Relaxed point defects in C5Be8Mg2 (I4/mmm)

Each is one defect in a periodic cell, named by the atoms that it adds and removes. Nearby atoms may have rearranged, and its site needn't be the most stable one. Unless it was free, the lattice is the bulk crystal's, which may come from another functional.

One C vacancy (Be64C39Mg16, charge -4), loosely relaxed in r2SCAN:
119
Lattice="6.2125 -6.2125 0 6.2125 6.2125 0 4.6594 1.5531 11.881" pbc="T T T"
C 3.118 -3.105 0.014
C 6.194 -3.137 0.033
C 0.029 0.006 0.018
C 3.118 -0.005 0.012
C 6.194 0.028 0.033
C 9.366 0.036 0.031
C 3.154 3.069 0.029
C 6.24 3.097 0.021
Be 7.785 -3.11 1.034
Be 6.221 -1.552 1.046
Be 9.342 -1.552 1.013
Be 7.783 0.004 1.035
Be 6.225 -4.654 1.079
Be 4.677 -3.115 1.08
Be 3.123 -1.556 1.074
Be 1.567 0.007 1.07
Be 4.675 0.006 1.075
Be 10.885 0.011 1.068
Be 6.221 1.543 1.082
Be 9.346 1.548 1.081
Be 3.132 1.557 1.077
Be 4.67 3.095 1.072
Be 7.779 3.095 1.07
Be 6.226 4.659 1.073
C 7.783 -4.658 2.149
C 10.894 -1.552 2.143
C 7.78 -1.55 2.13
C 7.781 4.655 2.149
C 4.668 -1.551 2.154
C 4.674 1.548 2.171
C 7.781 1.55 2.157
C 10.891 1.553 2.168
Be 7.785 -3.104 3.23
Be 6.218 -1.558 3.229
Be 9.347 -1.557 3.221
Be 4.667 0 3.247
Be 7.784 -0.002 3.229
Be 10.894 0 3.245
Be 3.112 1.56 3.242
Be 6.216 1.554 3.247
Be 12.44 1.554 3.24
Be 7.783 3.104 3.248
Be 6.227 4.66 3.237
Be 9.324 4.653 3.24
Be 9.346 1.555 3.252
Be 4.669 3.111 3.258
Be 10.885 3.099 3.263
Be 7.777 6.213 3.256
C 6.222 -3.094 4.316
C 9.336 -3.097 4.297
C 3.112 -0.002 4.323
C 6.225 -0.005 4.33
C 9.335 -0.004 4.326
C 12.445 0 4.3
C 6.218 3.095 4.32
C 9.337 3.099 4.308
Mg 7.765 -4.645 5.128
Mg 7.788 -1.558 5.095
Mg 4.642 -1.535 5.117
Mg 10.921 -1.516 5.145
Mg 4.637 1.533 5.114
Mg 10.927 1.512 5.146
Mg 7.783 1.55 5.099
Mg 7.76 4.65 5.134
Mg 9.331 -3.099 6.755
Mg 6.213 -0.006 6.805
Mg 9.33 -0.006 6.801
Mg 6.217 3.087 6.767
Mg 9.335 3.104 6.752
Mg 12.433 3.136 6.773
Mg 9.219 6.212 6.881
Mg 12.642 -0.002 7.082
C 14.017 1.719 7.361
C 7.806 4.492 7.364
C 10.821 -1.612 7.462
C 4.675 1.533 7.527
C 10.822 1.611 7.458
C 10.887 4.679 7.528
C 7.758 -1.507 7.556
C 7.759 1.505 7.55
Be 7.769 -3.073 8.577
Be 10.861 -3.141 8.608
Be 12.456 -1.622 8.612
Be 6.213 -1.534 8.637
Be 9.326 -1.548 8.612
Be 4.639 -0.001 8.642
Be 7.766 -0.001 8.641
Be 10.889 -0.002 8.6
Be 6.214 1.531 8.635
Be 9.328 1.544 8.609
Be 15.406 1.493 8.634
Be 12.452 1.62 8.611
Be 7.771 3.07 8.575
Be 10.86 3.14 8.607
Be 9.195 4.716 8.634
Be 12.464 -0.001 9.614
C 9.321 -3.108 9.722
C 9.268 -0.001 9.732
C 6.223 3.039 9.721
C 9.322 3.105 9.72
C 12.434 3.171 9.723
C 6.235 -0.001 9.753
C 9.448 6.212 9.767
Be 14.053 -0.003 10.636
Be 12.472 -1.522 10.74
Be 10.884 -0.002 10.742
Be 12.473 1.521 10.74
Be 10.898 -3.096 10.787
Be 9.332 -1.546 10.797
Be 7.769 -0.002 10.779
Be 9.332 1.543 10.795
Be 15.564 1.53 10.788
Be 6.231 1.551 10.784
Be 7.778 3.113 10.781
Be 10.898 3.091 10.789
Be 13.989 3.097 10.784
Be 9.353 4.679 10.789
Be 12.442 4.658 10.785
Be 10.915 6.212 10.78

One C vacancy (Be64C39Mg16, charge -2), loosely relaxed in r2SCAN:
119
Lattice="6.2125 -6.2125 0 6.2125 6.2125 0 4.6594 1.5531 11.881" pbc="T T T"
C 3.106 -3.087 0.024
C 3.106 -0.022 0.023
C 9.285 0.091 0.041
C 3.072 3.012 0.042
C 6.199 3.126 0.011
C 6.201 6.189 0.011
C 6.174 -3.155 0.056
C 6.173 0.046 0.056
Be 9.265 -1.553 0.847
Be 6.193 -4.679 1.103
Be 4.663 -3.123 1.103
Be 7.769 -3.128 1.083
Be 3.116 -1.554 1.097
Be 6.205 -1.552 1.115
Be 1.546 -0.017 1.092
Be 4.662 0.015 1.104
Be 7.769 0.022 1.082
Be 10.829 -0.004 1.062
Be 3.093 1.531 1.103
Be 6.191 1.57 1.102
Be 9.307 1.571 1.102
Be 4.615 3.108 1.063
Be 7.758 3.12 1.091
Be 6.187 4.659 1.076
C 7.755 -1.552 2.15
C 10.876 -1.553 2.147
C 7.761 -4.681 2.185
C 4.662 -1.553 2.183
C 4.658 1.551 2.192
C 7.76 1.571 2.185
C 10.872 1.551 2.189
C 7.776 4.657 2.178
Be 9.329 -1.556 3.171
Be 10.877 -0.005 3.241
Be 4.661 3.113 3.242
Be 6.228 4.658 3.245
Be 7.774 -3.108 3.257
Be 6.225 -1.554 3.256
Be 4.67 0.002 3.279
Be 7.774 0.001 3.254
Be 12.44 1.544 3.262
Be 3.118 1.554 3.266
Be 6.224 1.561 3.259
Be 9.336 1.555 3.263
Be 7.777 3.108 3.268
Be 10.886 3.1 3.271
Be 9.336 4.657 3.267
Be 7.775 6.209 3.271
C 9.335 -3.096 4.33
C 9.333 -0.003 4.34
C 6.228 -3.106 4.352
C 3.122 -0.003 4.361
C 6.234 0 4.357
C 12.437 -0.006 4.352
C 6.223 3.108 4.352
C 9.344 3.097 4.355
Mg 7.786 -4.653 5.122
Mg 4.693 -1.563 5.113
Mg 7.81 -1.556 5.093
Mg 10.893 -1.544 5.087
Mg 10.909 1.529 5.107
Mg 4.687 1.572 5.104
Mg 7.795 1.553 5.107
Mg 7.782 4.653 5.125
Mg 9.361 -3.1 6.786
Mg 6.251 -0.005 6.784
Mg 9.35 -0.001 6.806
Mg 6.244 3.118 6.799
Mg 9.353 3.103 6.783
Mg 12.468 3.102 6.802
Mg 9.38 6.212 6.757
Mg 12.455 -0.001 6.875
C 7.811 -1.539 7.547
C 7.805 1.536 7.544
C 4.718 1.563 7.511
C 14.054 1.599 7.458
C 7.834 4.616 7.462
C 10.929 4.646 7.511
C 10.899 -1.544 7.576
C 10.898 1.547 7.572
Be 14.08 0.001 8.529
Be 9.366 -4.668 8.611
Be 7.811 -3.086 8.639
Be 10.911 -3.109 8.65
Be 6.242 -1.548 8.647
Be 4.705 -0.003 8.609
Be 7.794 -0.002 8.64
Be 6.241 1.545 8.648
Be 7.809 3.084 8.634
Be 9.363 4.665 8.61
Be 9.355 -1.552 8.654
Be 12.517 -1.583 8.678
Be 10.887 0 8.668
Be 9.353 1.55 8.651
Be 12.52 1.581 8.672
Be 10.911 3.106 8.651
C 9.395 6.211 9.62
C 9.319 -3.115 9.726
C 6.245 -0.002 9.724
C 6.217 3.03 9.733
C 9.317 3.112 9.724
C 12.429 3.182 9.733
C 9.349 0 9.756
Be 12.693 -0.002 9.89
Be 10.813 -3.188 10.813
Be 12.367 -1.681 10.84
Be 9.338 -1.559 10.83
Be 7.787 -0.001 10.82
Be 15.354 1.417 10.768
Be 6.215 1.529 10.801
Be 9.338 1.556 10.829
Be 12.368 1.678 10.839
Be 7.762 3.097 10.824
Be 13.975 3.112 10.825
Be 10.813 3.184 10.812
Be 12.427 4.68 10.802
Be 9.142 4.792 10.769
Be 10.842 6.211 10.777
Be 10.929 -0.001 10.876

One C vacancy (Be64C39Mg16, charge -3, atomic moments summing to 0.6 μB), loosely relaxed in r2SCAN:
119
Lattice="6.2125 -6.2125 0 6.2125 6.2125 0 4.6594 1.5531 11.881" pbc="T T T"
C 3.112 -3.087 0.027
C 3.112 -0.022 0.027
C 6.212 3.121 0.019
C 6.213 6.195 0.018
C 6.183 -3.148 0.055
C 6.182 0.039 0.055
C 9.312 0.109 0.07
C 3.099 2.994 0.07
Be 9.281 -1.553 0.827
Be 6.202 -4.673 1.102
Be 4.674 -3.117 1.102
Be 7.783 -3.13 1.076
Be 3.121 -1.554 1.094
Be 6.217 -1.553 1.097
Be 1.55 -0.014 1.09
Be 4.674 0.009 1.102
Be 7.782 0.022 1.076
Be 10.837 0.005 1.068
Be 3.11 1.53 1.11
Be 6.201 1.564 1.1
Be 9.324 1.573 1.109
Be 4.624 3.099 1.067
Be 7.762 3.117 1.09
Be 6.193 4.659 1.076
C 7.76 -1.552 2.149
C 7.765 -4.681 2.189
C 4.666 -1.553 2.185
C 10.887 -1.553 2.155
C 4.668 1.544 2.203
C 7.765 1.571 2.19
C 10.884 1.558 2.201
C 7.781 4.658 2.181
Be 9.334 -1.555 3.167
Be 10.882 -0.004 3.248
Be 6.227 4.658 3.248
Be 7.778 -3.109 3.252
Be 6.226 -1.554 3.25
Be 4.673 0.001 3.278
Be 7.78 0 3.253
Be 12.44 1.547 3.267
Be 3.118 1.554 3.268
Be 6.225 1.559 3.261
Be 9.339 1.554 3.267
Be 4.663 3.113 3.25
Be 7.779 3.11 3.268
Be 10.888 3.1 3.276
Be 9.335 4.657 3.266
Be 7.774 6.209 3.271
C 9.331 -3.099 4.326
C 9.333 -0.004 4.341
C 6.232 -3.103 4.354
C 3.122 -0.002 4.363
C 6.233 -0.002 4.357
C 12.439 -0.007 4.355
C 6.227 3.106 4.355
C 9.34 3.1 4.352
Mg 7.778 -4.659 5.128
Mg 4.688 -1.557 5.121
Mg 7.799 -1.555 5.094
Mg 10.893 -1.547 5.105
Mg 10.911 1.533 5.125
Mg 4.682 1.565 5.114
Mg 7.786 1.551 5.111
Mg 7.777 4.661 5.133
Mg 9.351 -3.103 6.788
Mg 6.247 -0.004 6.789
Mg 9.336 -0.001 6.808
Mg 6.235 3.116 6.801
Mg 9.347 3.106 6.784
Mg 12.459 3.105 6.801
Mg 9.355 6.212 6.791
Mg 12.463 -0.003 6.921
C 10.863 -1.571 7.514
C 7.793 -1.539 7.548
C 7.789 1.538 7.544
C 4.71 1.557 7.516
C 10.866 1.572 7.511
C 14.05 1.602 7.465
C 7.835 4.611 7.469
C 10.925 4.654 7.516
Be 9.364 -4.668 8.621
Be 7.801 -3.095 8.638
Be 10.901 -3.108 8.641
Be 9.339 -1.553 8.638
Be 6.241 -1.55 8.645
Be 4.71 -0.002 8.623
Be 10.867 -0.001 8.643
Be 14.071 -0.002 8.633
Be 6.239 1.548 8.643
Be 9.339 1.552 8.634
Be 7.799 3.093 8.635
Be 10.902 3.106 8.64
Be 9.364 4.665 8.62
Be 12.487 -1.587 8.664
Be 7.785 -0.001 8.651
Be 12.488 1.583 8.66
C 9.435 6.211 9.631
C 9.322 -3.11 9.725
C 6.246 -0.001 9.734
C 9.31 0 9.742
C 6.219 3.034 9.732
C 9.322 3.108 9.724
C 12.432 3.176 9.733
Be 12.516 -0.001 9.751
Be 10.837 -3.164 10.812
Be 9.339 -1.556 10.82
Be 12.43 -1.612 10.828
Be 7.781 -0.001 10.811
Be 10.909 -0.001 10.837
Be 15.36 1.407 10.778
Be 6.217 1.536 10.8
Be 9.339 1.553 10.82
Be 12.429 1.609 10.827
Be 7.769 3.102 10.83
Be 13.982 3.107 10.831
Be 10.838 3.16 10.811
Be 12.429 4.673 10.801
Be 9.146 4.803 10.777
Be 10.86 6.211 10.77

One C vacancy (Be64C39Mg16, charge +1, atomic moments summing to 0.4 μB), loosely relaxed in r2SCAN:
119
Lattice="6.2125 -6.2125 0 6.2125 6.2125 0 4.6594 1.5531 11.881" pbc="T T T"
C 6.212 -3.105 0.004
C 9.317 -3.106 0.009
C 3.108 -0.001 0.002
C 6.212 0 0.013
C 9.315 0 0.004
C 6.213 3.105 0.002
C 9.319 3.106 0.007
Be 6.213 -4.66 1.029
Be 1.554 -0.001 1.023
Be 10.87 -0.001 1.025
Be 6.213 4.66 1.026
Be 4.658 -3.105 1.073
Be 7.766 -3.105 1.076
Be 3.109 -1.554 1.071
Be 6.213 -1.551 1.084
Be 9.315 -1.553 1.076
Be 4.66 0 1.078
Be 7.763 0 1.081
Be 3.108 1.553 1.074
Be 6.212 1.552 1.082
Be 9.316 1.552 1.073
Be 4.658 3.105 1.074
Be 7.766 3.104 1.071
C 7.759 -4.668 2.139
C 10.877 -1.543 2.139
C 10.878 1.542 2.139
C 7.76 4.669 2.137
C 4.658 -1.556 2.169
C 7.766 -1.555 2.171
C 4.658 1.556 2.169
C 7.766 1.555 2.169
Be 10.821 0 3.12
Be 12.425 1.595 3.121
Be 6.212 4.618 3.12
Be 7.816 6.212 3.119
Be 6.212 -1.561 3.243
Be 4.662 0.001 3.237
Be 7.763 0 3.239
Be 6.212 1.562 3.243
Be 9.317 4.645 3.249
Be 7.772 -3.11 3.261
Be 9.319 -1.567 3.253
Be 3.105 1.568 3.252
Be 9.318 1.568 3.252
Be 4.651 3.11 3.26
Be 7.773 3.11 3.258
Be 10.864 3.102 3.26
C 6.213 -3.175 4.327
C 9.318 -3.106 4.338
C 3.045 -0.001 4.348
C 9.379 0 4.349
C 9.318 3.106 4.337
C 6.212 3.174 4.328
C 6.212 -0.001 4.362
Mg 7.755 -4.671 5.121
Mg 4.64 -1.566 5.115
Mg 7.782 -1.565 5.116
Mg 10.881 -1.537 5.122
Mg 10.88 1.541 5.121
Mg 4.641 1.564 5.117
Mg 7.783 1.565 5.117
Mg 7.757 4.672 5.12
Mg 9.318 -3.104 6.799
Mg 6.214 -0.002 6.788
Mg 9.355 0.001 6.803
Mg 6.213 3.142 6.797
Mg 9.321 3.106 6.803
Mg 12.423 3.072 6.802
Mg 9.283 6.212 6.799
Mg 12.422 0.002 6.896
C 7.765 -1.553 7.533
C 4.659 1.553 7.53
C 7.765 1.553 7.533
C 10.872 4.66 7.534
C 10.865 -1.561 7.578
C 10.865 1.561 7.584
C 13.984 1.56 7.578
C 7.772 4.653 7.576
Be 9.319 -4.657 8.627
Be 7.769 -3.104 8.64
Be 10.869 -3.109 8.633
Be 6.213 -1.553 8.622
Be 9.317 -1.558 8.636
Be 4.66 -0.001 8.62
Be 7.766 -0.001 8.627
Be 6.213 1.552 8.613
Be 9.317 1.557 8.639
Be 7.768 3.105 8.64
Be 10.869 3.108 8.645
Be 9.319 4.656 8.636
Be 12.424 -1.567 8.655
Be 10.86 0 8.666
Be 13.99 0 8.66
Be 12.424 1.566 8.66
C 9.317 -3.106 9.733
C 6.213 -0.001 9.72
C 9.313 -0.001 9.737
C 12.424 0 9.741
C 6.214 3.102 9.731
C 9.317 3.107 9.739
C 12.425 3.111 9.738
C 9.321 6.211 9.731
Be 10.871 -3.108 10.775
Be 9.317 -1.554 10.799
Be 12.425 -1.552 10.806
Be 7.766 -0.002 10.788
Be 10.871 -0.002 10.807
Be 13.976 -0.002 10.801
Be 6.213 1.552 10.772
Be 9.316 1.553 10.802
Be 12.426 1.553 10.809
Be 15.532 1.553 10.778
Be 7.766 3.106 10.794
Be 10.871 3.108 10.8
Be 13.977 3.108 10.795
Be 9.319 4.657 10.799
Be 12.425 4.657 10.792
Be 10.871 6.211 10.769
C 4.659 1.552 11.861

One C vacancy (Be64C39Mg16, charge -1, atomic moments summing to 0.6 μB), relaxed in r2SCAN:
119
Lattice="6.2125 -6.2125 0 6.2125 6.2125 0 4.6594 1.5531 11.881" pbc="T T T"
C 3.11 -3.084 0.017
C 6.191 -3.138 0.029
C 3.11 -0.023 0.016
C 6.185 0.036 0.036
C 9.282 0.093 0.037
C 3.067 3.017 0.031
C 6.196 3.126 0.007
C 6.198 6.19 0.006
Be 9.276 -1.55 0.867
Be 6.2 -4.678 1.098
Be 4.661 -3.113 1.1
Be 7.775 -3.122 1.085
Be 3.115 -1.554 1.099
Be 6.216 -1.55 1.118
Be 1.543 -0.017 1.089
Be 4.659 0.01 1.104
Be 7.776 0.02 1.088
Be 10.831 0.002 1.063
Be 3.092 1.528 1.103
Be 6.197 1.571 1.099
Be 9.307 1.578 1.103
Be 4.617 3.107 1.063
Be 7.754 3.122 1.09
Be 6.185 4.659 1.075
C 7.76 -1.552 2.149
C 10.871 -1.553 2.141
C 7.761 -4.68 2.177
C 4.666 -1.554 2.176
C 4.659 1.548 2.182
C 7.759 1.572 2.18
C 10.874 1.558 2.178
C 7.775 4.658 2.171
Be 9.327 -1.554 3.178
Be 10.875 -0.003 3.237
Be 4.661 3.112 3.239
Be 6.224 4.659 3.241
Be 7.777 -3.109 3.254
Be 6.227 -1.554 3.256
Be 4.674 -0.001 3.277
Be 7.775 0.002 3.256
Be 3.116 1.549 3.262
Be 12.439 1.547 3.254
Be 6.224 1.559 3.258
Be 9.333 1.558 3.261
Be 7.774 3.109 3.264
Be 10.887 3.102 3.271
Be 9.333 4.659 3.265
Be 7.774 6.208 3.266
C 9.334 -3.105 4.336
C 9.336 0.001 4.338
C 12.433 -0.003 4.344
C 6.223 3.111 4.347
C 6.234 -3.108 4.35
C 3.123 -0.004 4.362
C 6.233 -0.004 4.355
C 9.337 3.103 4.356
Mg 7.776 -4.663 5.111
Mg 4.697 -1.572 5.11
Mg 7.811 -1.556 5.092
Mg 10.891 -1.543 5.081
Mg 10.907 1.534 5.1
Mg 4.695 1.573 5.1
Mg 7.789 1.551 5.105
Mg 7.769 4.661 5.113
Mg 9.394 6.214 6.742
Mg 9.352 -3.099 6.787
Mg 6.253 0.001 6.775
Mg 9.349 -0.003 6.795
Mg 6.241 3.112 6.797
Mg 9.354 3.098 6.782
Mg 12.461 3.107 6.8
Mg 12.446 -0.008 6.852
C 7.808 -1.544 7.547
C 7.808 1.541 7.545
C 4.701 1.563 7.512
C 14.027 1.569 7.502
C 7.822 4.634 7.494
C 10.916 4.651 7.513
C 10.907 -1.547 7.588
C 10.912 1.543 7.588
Be 14.12 -0.014 8.51
Be 9.357 -4.666 8.621
Be 7.807 -3.089 8.647
Be 9.353 -1.556 8.649
Be 6.239 -1.543 8.647
Be 4.701 0 8.604
Be 7.795 -0.001 8.635
Be 6.239 1.542 8.643
Be 9.355 1.552 8.649
Be 7.809 3.083 8.64
Be 10.903 3.111 8.649
Be 9.362 4.66 8.619
Be 10.901 -3.114 8.651
Be 12.501 -1.604 8.704
Be 10.878 -0.006 8.66
Be 12.488 1.602 8.708
C 9.369 6.21 9.631
C 9.317 -3.115 9.727
C 6.241 -0.001 9.719
C 6.216 3.022 9.732
C 9.318 3.111 9.725
C 12.427 3.188 9.733
C 9.365 0 9.75
Be 12.789 -0.004 9.981
Be 10.808 -3.192 10.808
Be 12.391 -1.736 10.84
Be 9.337 -1.563 10.824
Be 7.783 -0.001 10.827
Be 15.362 1.431 10.778
Be 6.212 1.524 10.802
Be 9.335 1.563 10.825
Be 12.388 1.721 10.842
Be 7.774 3.085 10.825
Be 13.985 3.124 10.829
Be 10.81 3.187 10.81
Be 12.424 4.685 10.802
Be 9.155 4.776 10.776
Be 10.836 6.211 10.781
Be 10.881 0.012 10.881

One Mg vacancy (Be64C40Mg15, charge -2), loosely relaxed in r2SCAN:
119
Lattice="6.2125 -6.2125 0 6.2125 6.2125 0 4.6594 1.5531 11.881" pbc="T T T"
C 3.107 -0.003 0.007
C 6.214 3.106 0.007
C 9.318 3.107 0.003
C 6.214 6.209 0.002
Be 6.215 -4.656 1.073
Be 4.656 -3.105 1.082
Be 7.769 -3.102 1.062
Be 3.107 -1.558 1.097
Be 6.217 -1.554 1.066
Be 9.315 -1.557 1.07
Be 1.557 -0.002 1.078
Be 4.658 -0.002 1.08
Be 7.766 -0.004 1.059
Be 10.868 -0.002 1.069
Be 3.106 1.557 1.088
Be 6.215 1.554 1.085
Be 9.316 1.557 1.088
Be 4.656 3.108 1.084
Be 7.769 3.106 1.092
Be 6.214 4.656 1.082
C 7.774 -4.651 2.135
C 10.864 -1.56 2.137
C 10.865 1.56 2.135
C 7.774 4.651 2.145
C 4.661 -1.554 2.159
C 7.764 -1.553 2.154
C 4.661 1.553 2.159
C 7.764 1.551 2.159
Be 6.212 -1.567 3.245
Be 7.774 0 3.249
Be 10.886 0.001 3.234
Be 12.425 1.538 3.224
Be 6.213 4.675 3.23
Be 7.752 6.212 3.238
Be 7.771 -3.129 3.278
Be 9.339 -1.558 3.271
Be 4.65 0 3.257
Be 3.083 1.559 3.28
Be 6.212 1.566 3.255
Be 9.339 1.557 3.28
Be 4.653 3.131 3.287
Be 7.77 3.131 3.294
Be 10.868 3.082 3.287
Be 9.296 4.655 3.286
C 12.425 0.002 4.218
C 9.318 -3.106 4.344
C 6.21 -0.002 4.339
C 9.333 -0.002 4.35
C 9.32 3.104 4.346
C 6.214 -3.129 4.351
C 3.091 0 4.355
C 6.211 3.127 4.355
Mg 4.652 -1.564 5.102
Mg 7.774 -1.562 5.097
Mg 4.649 1.563 5.103
Mg 7.774 1.559 5.101
Mg 7.655 -4.778 5.213
Mg 10.982 -1.435 5.217
Mg 10.985 1.431 5.214
Mg 7.648 4.782 5.219
Mg 9.319 -3.108 6.764
Mg 6.215 -0.002 6.792
Mg 9.313 -0.003 6.797
Mg 6.211 3.088 6.8
Mg 9.319 3.106 6.761
Mg 12.425 3.125 6.802
Mg 9.325 6.212 6.796
C 10.828 -1.599 7.544
C 7.759 -1.543 7.547
C 4.669 1.541 7.546
C 7.759 1.542 7.545
C 10.827 1.598 7.545
C 14.02 1.597 7.542
C 7.81 4.613 7.543
C 10.88 4.669 7.545
Be 12.425 -1.474 8.463
Be 10.932 -0.001 8.486
Be 13.919 -0.001 8.487
Be 12.425 1.475 8.465
Be 9.309 -4.652 8.621
Be 7.772 -3.119 8.632
Be 10.868 -3.097 8.63
Be 6.213 -1.558 8.635
Be 9.329 -1.563 8.626
Be 4.658 -0.002 8.637
Be 7.769 -0.001 8.639
Be 6.214 1.555 8.634
Be 9.327 1.562 8.626
Be 7.771 3.116 8.633
Be 10.867 3.096 8.633
Be 9.31 4.65 8.625
C 9.319 -3.107 9.748
C 6.213 -0.002 9.738
C 9.31 0 9.726
C 12.424 0.001 9.671
C 6.212 3.091 9.726
C 12.425 3.119 9.726
C 9.328 6.212 9.724
C 9.319 3.106 9.751
Be 12.427 -1.556 10.734
Be 10.871 -0.002 10.735
Be 13.978 -0.002 10.735
Be 12.427 1.555 10.735
Be 10.875 -3.106 10.787
Be 9.322 -1.552 10.797
Be 7.766 -0.002 10.798
Be 6.214 1.549 10.799
Be 9.321 1.55 10.797
Be 15.529 1.55 10.791
Be 7.762 3.107 10.793
Be 10.875 3.105 10.792
Be 13.975 3.104 10.792
Be 9.317 4.661 10.797
Be 12.426 4.66 10.804
Be 10.872 6.21 10.792
C 10.876 -1.548 11.869
C 13.975 -1.55 11.867
C 10.875 1.549 11.872
C 13.973 1.549 11.869

One Be vacancy (Be63C40Mg16, charge -2), loosely relaxed in r2SCAN:
119
Lattice="6.2125 -6.2125 0 6.2125 6.2125 0 4.6594 1.5531 11.881" pbc="T T T"
Be 4.773 -3.223 1.081
Be 7.65 -3.223 1.081
Be 3.106 -1.554 1.083
Be 6.212 -1.569 1.058
Be 9.319 -1.553 1.083
Be 4.655 -0.005 1.08
Be 7.768 -0.005 1.081
Be 1.436 0.116 1.081
Be 10.987 0.116 1.081
Be 3.098 1.553 1.11
Be 6.212 1.553 1.081
Be 9.327 1.552 1.111
Be 4.655 3.11 1.079
Be 7.769 3.11 1.08
Be 6.212 4.674 1.056
C 7.854 -4.661 2.223
C 10.874 -1.558 2.159
C 4.661 -1.549 2.16
C 7.763 -1.55 2.16
C 4.675 1.552 2.158
C 7.749 1.552 2.159
C 10.784 1.553 2.223
C 7.762 4.654 2.16
Be 12.425 1.554 3.038
Be 7.778 -3.115 3.233
Be 6.212 -1.556 3.238
Be 9.319 -1.553 3.242
Be 10.86 0.009 3.233
Be 6.212 1.553 3.238
Be 10.859 3.098 3.233
Be 6.212 4.661 3.236
Be 9.317 4.659 3.243
Be 7.778 6.22 3.234
Be 4.667 -0.003 3.258
Be 7.758 -0.003 3.259
Be 3.122 1.553 3.256
Be 9.302 1.553 3.257
Be 4.668 3.108 3.256
Be 7.757 3.108 3.258
C 6.213 -3.093 4.331
C 6.213 0.009 4.348
C 12.425 -0.016 4.332
C 6.21 3.095 4.347
C 9.335 -3.097 4.362
C 3.119 -0.01 4.364
C 9.304 -0.01 4.364
C 9.303 3.114 4.364
Mg 7.733 -4.658 5.037
Mg 10.91 1.549 5.035
Mg 4.661 -1.557 5.084
Mg 7.766 -1.562 5.086
Mg 10.875 -1.549 5.084
Mg 4.657 1.553 5.096
Mg 7.762 1.555 5.099
Mg 7.758 4.661 5.086
Mg 9.327 -3.116 6.783
Mg 6.214 -0.007 6.78
Mg 9.325 0.003 6.768
Mg 12.424 -0.001 6.778
Mg 6.2 3.114 6.798
Mg 9.32 3.096 6.764
Mg 12.43 3.099 6.773
Mg 9.313 6.224 6.766
C 7.77 -1.559 7.531
C 4.664 1.551 7.547
C 7.759 1.554 7.53
C 10.874 1.553 7.531
C 13.977 1.553 7.533
C 7.764 4.659 7.532
C 10.871 4.655 7.529
C 10.87 -1.551 7.55
Be 9.32 -4.66 8.632
Be 7.767 -3.109 8.638
Be 6.216 -1.559 8.621
Be 9.32 -1.556 8.633
Be 12.423 -1.553 8.636
Be 4.659 -0.006 8.626
Be 7.767 -0.003 8.627
Be 10.872 0.002 8.629
Be 13.978 -0.001 8.63
Be 6.211 1.553 8.639
Be 9.314 1.553 8.617
Be 12.428 1.553 8.623
Be 7.765 3.106 8.637
Be 10.872 3.104 8.627
Be 9.314 4.657 8.617
Be 10.871 -3.108 8.703
C 9.311 -3.108 9.731
C 6.22 -0.016 9.705
C 9.311 0.014 9.705
C 12.431 0.013 9.708
C 6.219 3.106 9.732
C 9.321 3.105 9.711
C 12.422 3.105 9.714
C 9.311 6.197 9.704
Be 9.343 -1.54 10.814
Be 12.4 -1.54 10.816
Be 7.765 -0.001 10.8
Be 10.871 0.016 10.789
Be 13.977 -0.001 10.8
Be 6.187 1.538 10.815
Be 15.556 1.538 10.814
Be 9.31 1.561 10.797
Be 12.434 1.561 10.799
Be 7.75 3.105 10.806
Be 10.871 3.105 10.797
Be 13.992 3.105 10.806
Be 9.31 4.65 10.796
Be 12.434 4.649 10.798
Be 10.871 6.194 10.788
Be 10.871 -3.107 10.998
C 10.871 -1.467 11.827
C 10.871 7.678 11.826
C 7.766 1.557 11.874
C 10.871 1.569 11.872
C 13.977 1.557 11.875
C 10.872 4.642 11.871
C 7.766 4.655 11.874
C 13.976 4.655 11.875
